Relaxed structures: Fm-3m HoN(100) on Fd-3m Si(100)

5 cells of HoN(100) on 4 of Si(100), with [031] along [011]; the film is strained by +0.3% and +0.3% in the plane and +0.1% along its normal. The learned potential PET-MAD placed the film on the substrate, for up to three pairs of terminations. DFT then relaxed up to 6 Å on each side of the interface, with the rest of the substrate held and the rest of the film rigid, and the same atoms of each slab alone.

The interface (8 H, 50 Ho, 50 N and 68 Si atoms), relaxed in r2SCAN+rVV10:
176
Lattice="7.6806 0 0 0 7.6806 0 0 0 60.48" pbc="T T F"
H 1.923 1.66 6.668
H 5.763 1.66 6.668
H 1.923 5.5 6.668
H 5.763 5.5 6.668
H 1.915 3.691 7.818
H 5.755 3.691 7.818
H 1.915 7.531 7.818
H 5.755 7.531 7.818
Si 1.92 2.223 8.041
Si 5.76 2.223 8.041
Si 1.92 6.063 8.041
Si 5.76 6.063 8.041
Si 3.839 1.895 9.333
Si 7.679 1.895 9.333
Si 3.839 5.736 9.333
Si 7.679 5.736 9.333
Si 0 3.818 10.689
Si 3.841 3.818 10.689
Si 0 7.658 10.689
Si 3.841 7.658 10.689
Si 1.92 0.002 12.045
Si 5.76 0.002 12.045
Si 1.92 3.842 12.045
Si 5.76 3.842 12.045
Si 1.92 1.92 13.399
Si 5.76 1.92 13.399
Si 1.92 5.76 13.399
Si 5.76 5.76 13.399
Si 0 1.92 14.757
Si 3.84 1.92 14.757
Si 0 5.76 14.757
Si 3.84 5.76 14.757
Si 0 0 16.115
Si 3.84 0 16.115
Si 0 3.84 16.115
Si 3.84 3.84 16.115
Si 1.92 0 17.473
Si 5.76 0 17.473
Si 1.92 3.84 17.473
Si 5.76 3.84 17.473
Si 1.92 1.92 18.831
Si 5.76 1.92 18.831
Si 1.92 5.76 18.831
Si 5.76 5.76 18.831
Si 0 1.92 20.188
Si 3.84 1.92 20.188
Si 0 5.76 20.188
Si 3.84 5.76 20.188
Si 0 0 21.546
Si 3.84 0 21.546
Si 0 3.84 21.546
Si 3.84 3.84 21.546
Si 1.92 0 22.904
Si 5.76 0 22.904
Si 1.92 3.84 22.904
Si 5.76 3.84 22.904
Si 1.92 1.92 24.262
Si 5.76 1.92 24.262
Si 1.92 5.76 24.262
Si 5.76 5.76 24.262
Si 3.8 1.954 25.578
Si 0.04 5.723 25.579
Si 0.046 1.933 25.685
Si 3.794 5.745 25.685
Si 3.75 0.083 26.944
Si 0.089 7.594 26.944
Si 3.748 3.772 27.053
Si 0.091 3.905 27.054
Si 5.76 7.679 28.088
Si 5.76 3.838 28.214
Si 1.92 7.676 28.506
Si 1.92 3.836 28.668
Si 6.186 1.855 29.36
Si 5.33 5.821 29.359
Si 0.955 1.779 29.86
Si 2.886 5.89 29.861
N 1.172 1.569 31.658
N 2.674 6.096 31.659
Ho 3.647 0.823 31.795
Ho 0.204 6.839 31.799
Ho 1.925 3.831 31.92
Ho 6.489 2.363 32.029
Ho 5.043 5.293 32.027
N 4.202 3.076 32.112
N 7.324 4.587 32.112
N 5.767 7.674 32.147
N 3.423 0.738 34.256
Ho 1.159 1.502 34.327
N 1.924 3.83 34.299
Ho 2.69 6.158 34.325
N 0.426 6.922 34.256
N 6.565 2.284 34.382
Ho 4.201 3.057 34.372
Ho 7.328 4.603 34.372
N 4.963 5.378 34.381
Ho 5.764 7.67 34.36
Ho 3.46 0.758 36.758
N 1.156 1.526 36.758
Ho 6.533 2.294 36.758
N 4.229 3.062 36.758
Ho 1.924 3.83 36.758
N 7.301 4.598 36.758
Ho 4.997 5.366 36.758
N 2.692 6.134 36.758
Ho 0.388 6.902 36.758
N 5.765 7.67 36.758
N 3.46 0.758 39.182
Ho 1.156 1.526 39.182
N 6.533 2.294 39.182
Ho 4.229 3.062 39.182
N 1.924 3.83 39.182
Ho 7.301 4.598 39.182
N 4.997 5.366 39.182
Ho 2.692 6.134 39.182
N 0.388 6.902 39.182
Ho 5.765 7.67 39.182
Ho 3.46 0.758 41.607
N 1.156 1.526 41.607
Ho 6.533 2.294 41.607
N 4.229 3.062 41.607
Ho 1.924 3.83 41.607
N 7.301 4.598 41.607
Ho 4.997 5.366 41.607
N 2.692 6.134 41.607
Ho 0.388 6.902 41.607
N 5.765 7.67 41.607
N 3.46 0.758 44.031
Ho 1.156 1.526 44.031
N 6.533 2.294 44.031
Ho 4.229 3.062 44.031
N 1.924 3.83 44.031
Ho 7.301 4.598 44.031
N 4.997 5.366 44.031
Ho 2.692 6.134 44.031
N 0.388 6.902 44.031
Ho 5.765 7.67 44.031
Ho 3.46 0.758 46.456
N 1.156 1.526 46.456
Ho 6.533 2.294 46.456
N 4.229 3.062 46.456
Ho 1.924 3.83 46.456
N 7.301 4.598 46.456
Ho 4.997 5.366 46.456
N 2.692 6.134 46.456
Ho 0.388 6.902 46.456
N 5.765 7.67 46.456
N 3.46 0.758 48.88
Ho 1.156 1.526 48.88
N 6.533 2.294 48.88
Ho 4.229 3.062 48.88
N 1.924 3.83 48.88
Ho 7.301 4.598 48.88
N 4.997 5.366 48.88
Ho 2.692 6.134 48.88
N 0.388 6.902 48.88
Ho 5.765 7.67 48.88
Ho 3.462 0.756 51.345
Ho 6.534 2.292 51.345
Ho 1.926 3.828 51.345
Ho 4.998 5.365 51.345
Ho 0.39 6.901 51.345
N 1.154 1.525 51.363
N 4.226 3.061 51.363
N 7.298 4.597 51.363
N 2.69 6.133 51.363
N 5.762 7.669 51.363
N 3.458 0.754 53.694
Ho 1.155 1.522 53.734
N 6.53 2.29 53.694
Ho 4.228 3.058 53.734
N 1.922 3.826 53.694
Ho 7.3 4.594 53.734
N 4.994 5.362 53.694
Ho 2.692 6.13 53.734
N 0.386 6.899 53.694
Ho 5.764 7.666 53.734

The strained slab of Fm-3m HoN(100) alone (50 Ho and 50 N atoms), relaxed in r2SCAN+rVV10:
100
Lattice="7.6806 0 0 0 7.6806 0 0 0 35.84" pbc="T T F"
Ho 3.462 0.753 7.092
N 1.157 1.522 7.132
Ho 6.534 2.29 7.092
N 4.229 3.058 7.133
Ho 1.926 3.826 7.092
N 7.301 4.594 7.133
Ho 4.998 5.362 7.092
N 2.693 6.13 7.133
Ho 0.39 6.898 7.092
N 5.765 7.666 7.133
N 3.461 0.754 9.423
Ho 1.158 1.522 9.443
N 6.534 2.29 9.423
Ho 4.23 3.058 9.443
N 1.925 3.826 9.423
Ho 7.302 4.594 9.443
N 4.998 5.362 9.423
Ho 2.694 6.13 9.443
N 0.389 6.898 9.423
Ho 5.766 7.666 9.443
Ho 3.462 0.754 11.861
N 1.157 1.522 11.861
Ho 6.534 2.29 11.861
N 4.23 3.058 11.861
Ho 1.925 3.826 11.861
N 7.302 4.594 11.861
Ho 4.998 5.362 11.861
N 2.693 6.13 11.861
Ho 0.389 6.898 11.861
N 5.766 7.666 11.861
N 3.462 0.754 14.285
Ho 1.157 1.522 14.285
N 6.534 2.29 14.285
Ho 4.23 3.058 14.285
N 1.925 3.826 14.285
Ho 7.302 4.594 14.285
N 4.998 5.362 14.285
Ho 2.693 6.13 14.285
N 0.389 6.898 14.285
Ho 5.766 7.666 14.285
Ho 3.462 0.754 16.71
N 1.157 1.522 16.71
Ho 6.534 2.29 16.71
N 4.23 3.058 16.71
Ho 1.925 3.826 16.71
N 7.302 4.594 16.71
Ho 4.998 5.362 16.71
N 2.693 6.13 16.71
Ho 0.389 6.898 16.71
N 5.766 7.666 16.71
N 3.462 0.754 19.134
Ho 1.157 1.522 19.134
N 6.534 2.29 19.134
Ho 4.23 3.058 19.134
N 1.925 3.826 19.134
Ho 7.302 4.594 19.134
N 4.998 5.362 19.134
Ho 2.693 6.13 19.134
N 0.389 6.898 19.134
Ho 5.766 7.666 19.134
Ho 3.462 0.754 21.559
N 1.157 1.522 21.559
Ho 6.534 2.29 21.559
N 4.23 3.058 21.559
Ho 1.925 3.826 21.559
N 7.302 4.594 21.559
Ho 4.998 5.362 21.559
N 2.693 6.13 21.559
Ho 0.389 6.898 21.559
N 5.766 7.666 21.559
N 3.462 0.754 23.983
Ho 1.157 1.522 23.983
N 6.534 2.29 23.983
Ho 4.23 3.058 23.983
N 1.925 3.826 23.983
Ho 7.302 4.594 23.983
N 4.998 5.362 23.983
Ho 2.693 6.13 23.983
N 0.389 6.898 23.983
Ho 5.766 7.666 23.983
Ho 3.463 0.752 26.448
Ho 6.535 2.288 26.448
Ho 1.927 3.824 26.448
Ho 4.999 5.36 26.448
Ho 0.391 6.896 26.448
N 1.155 1.521 26.466
N 4.227 3.057 26.466
N 7.3 4.593 26.466
N 2.691 6.129 26.466
N 5.764 7.665 26.466
N 3.459 0.75 28.797
Ho 1.157 1.518 28.837
N 6.531 2.286 28.797
Ho 4.229 3.054 28.837
N 1.923 3.822 28.797
Ho 7.301 4.59 28.837
N 4.995 5.358 28.797
Ho 2.693 6.126 28.837
N 0.387 6.894 28.797
Ho 5.765 7.662 28.837
